Relaxed structures: Fm-3m Rb2TeCl6(111) on P42/nmc HfO2(101)

1 cell of Rb2TeCl6(111) on 2 of HfO2(101), with [1-10] along [010]; the film is strained by +0.9% and −0.6% in the plane and +0.0% along its normal. The learned potential PET-MAD placed the film on the substrate, for up to three pairs of terminations. DFT then relaxed up to 6 Å on each side of the interface, with the rest of the substrate held and the rest of the film rigid, and the same atoms of each slab alone.

The interface (24 Cl, 28 Hf, 56 O, 8 Rb and 4 Te atoms), relaxed in r2SCAN+rVV10:
120
Lattice="-7.1284 0 0 -3.5642 -6.265 0 0 0 56" pbc="T T F"
O -5.362 -0.582 6.9
O -1.798 -0.582 6.9
O -7.128 -4.027 7.104
O -3.564 -4.027 7.104
Hf -8.917 -4.963 7.735
Hf -5.352 -4.963 7.735
Hf -7.116 -1.741 7.831
Hf -3.552 -1.741 7.831
O -5.343 -2.621 8.416
O -1.778 -2.621 8.416
O -7.134 -6.151 8.66
O -3.57 -6.151 8.66
O -8.915 -4.756 9.802
O -5.35 -4.756 9.802
O -7.126 -2.003 10.065
O -3.562 -2.003 10.065
Hf -7.127 -5.988 10.705
Hf -3.563 -5.988 10.705
Hf -5.347 -2.885 10.66
Hf -1.783 -2.885 10.66
O -5.346 -0.586 11.288
O -1.782 -0.586 11.288
O -7.128 -4.116 11.555
O -3.564 -4.116 11.555
O -5.346 -2.7 12.745
O -1.782 -2.7 12.745
O -7.129 -6.243 13.029
O -3.564 -6.243 13.029
Hf -7.128 -3.965 13.62
Hf -3.564 -3.965 13.62
Hf -5.346 -0.832 13.62
Hf -1.782 -0.832 13.62
O -8.911 -4.819 14.21
O -5.346 -4.819 14.21
O -7.128 -2.097 14.495
O -3.564 -2.097 14.495
O -5.346 -0.672 15.676
O -1.782 -0.672 15.676
O -7.128 -4.215 15.96
O -3.564 -4.215 15.96
Hf -8.911 -5.069 16.551
Hf -5.346 -5.069 16.551
Hf -7.129 -1.937 16.551
Hf -3.564 -1.937 16.551
O -5.346 -2.791 17.142
O -1.782 -2.791 17.142
O -7.128 -0.069 17.426
O -3.564 -0.069 17.426
O -8.911 -4.909 18.607
O -5.346 -4.909 18.607
O -7.128 -2.188 18.892
O -3.564 -2.188 18.892
Hf -7.128 -6.174 19.482
Hf -3.564 -6.174 19.482
Hf -5.346 -3.042 19.482
Hf -1.782 -3.042 19.482
O -5.346 -0.763 20.073
O -1.782 -0.763 20.073
O -7.128 -4.306 20.357
O -3.564 -4.306 20.357
O -5.361 -2.878 21.537
O -1.675 -2.864 21.543
O -3.642 -0.147 21.821
O -7.1 -0.204 21.87
Hf -7.153 -4.153 22.413
Hf -3.645 -4.181 22.424
Hf -1.846 -0.97 22.4
Hf -5.355 -1.065 22.457
O -5.393 -5.069 22.79
O -8.954 -4.922 23.151
O -3.522 -2.294 23.222
O -6.977 -2.359 23.445
O -1.782 -0.851 24.434
O -5.137 -0.819 24.508
O -3.764 -4.39 24.732
O -7.061 -4.585 24.944
Hf -9.096 -5.181 25.264
Hf -3.586 -2.148 25.286
Hf -7.065 -2.192 25.448
Hf -5.427 -5.55 25.699
O -1.79 -3.105 25.91
O -5.311 -2.872 26.185
O -7.051 -0.234 26.18
O -3.183 -0.58 26.526
Cl -8.959 -5.236 28.409
Cl -5.199 -5.065 28.512
Cl -7.329 -2.006 28.679
Rb -3.756 -2.031 28.806
Te -7.229 -4.169 29.929
Cl -1.907 -3.281 31.426
Cl -3.643 -0.014 31.433
Cl -5.517 -3.148 31.527
Rb -0.109 -0.032 31.492
Cl -3.569 -4.254 34.385
Rb -7.211 -4.242 34.38
Cl -5.462 -1.186 34.383
Cl -1.919 -1.049 34.381
Te -0.086 -0.071 35.847
Cl -8.943 -5.359 37.304
Cl -5.404 -5.223 37.314
Cl -7.286 -2.154 37.307
Rb -3.654 -2.162 37.31
Cl -1.898 -3.274 40.241
Cl -5.483 -3.137 40.24
Cl -3.569 -0.077 40.244
Rb -0.082 -0.065 40.239
Te -3.65 -2.16 41.705
Rb -7.218 -4.25 43.169
Cl -3.721 -4.242 43.166
Cl -1.814 -1.183 43.163
Cl -5.404 -1.046 43.173
Cl -5.491 -5.371 46.101
Cl -9.042 -5.222 46.116
Cl -7.134 -2.21 46.109
Rb -3.645 -2.163 46.067
Te -7.212 -4.27 47.639
Rb -0.092 -0.103 48.768
Cl -5.327 -3.3 49.032
Cl -3.733 -0.12 49.045
Cl -1.845 -3.122 49.063

The strained slab of Fm-3m Rb2TeCl6(111) alone (24 Cl, 8 Rb and 4 Te atoms), relaxed in r2SCAN+rVV10:
36
Lattice="-7.1284 0 0 -3.5642 -6.265 0 0 0 33.6" pbc="T T F"
Cl -5.48 -5.459 6.516
Cl -9.123 -5.216 6.54
Cl -7.096 -2.158 6.534
Rb -3.649 -2.176 6.811
Te -7.222 -4.277 7.934
Cl -5.383 -3.351 9.455
Cl -1.802 -3.151 9.474
Cl -3.765 -0.071 9.464
Rb -0.096 -0.117 9.508
Rb -7.222 -4.296 12.402
Cl -3.58 -4.308 12.406
Cl -5.473 -1.24 12.404
Cl -1.93 -1.103 12.402
Te -0.098 -0.126 13.868
Cl -8.954 -5.414 15.326
Cl -5.416 -5.277 15.335
Cl -7.297 -2.208 15.329
Rb -3.665 -2.216 15.332
Cl -1.909 -3.329 18.263
Cl -5.495 -3.191 18.261
Cl -3.58 -0.131 18.265
Rb -0.094 -0.119 18.261
Te -3.662 -2.214 19.727
Rb -7.23 -4.304 21.19
Cl -3.733 -4.296 21.187
Cl -1.826 -1.237 21.184
Cl -5.416 -1.1 21.194
Cl -5.503 -5.425 24.123
Cl -9.054 -5.276 24.138
Cl -7.145 -2.264 24.13
Rb -3.657 -2.217 24.088
Te -7.224 -4.324 25.661
Rb -0.103 -0.157 26.79
Cl -5.339 -3.354 27.053
Cl -1.857 -3.176 27.084
Cl -3.745 -0.174 27.067
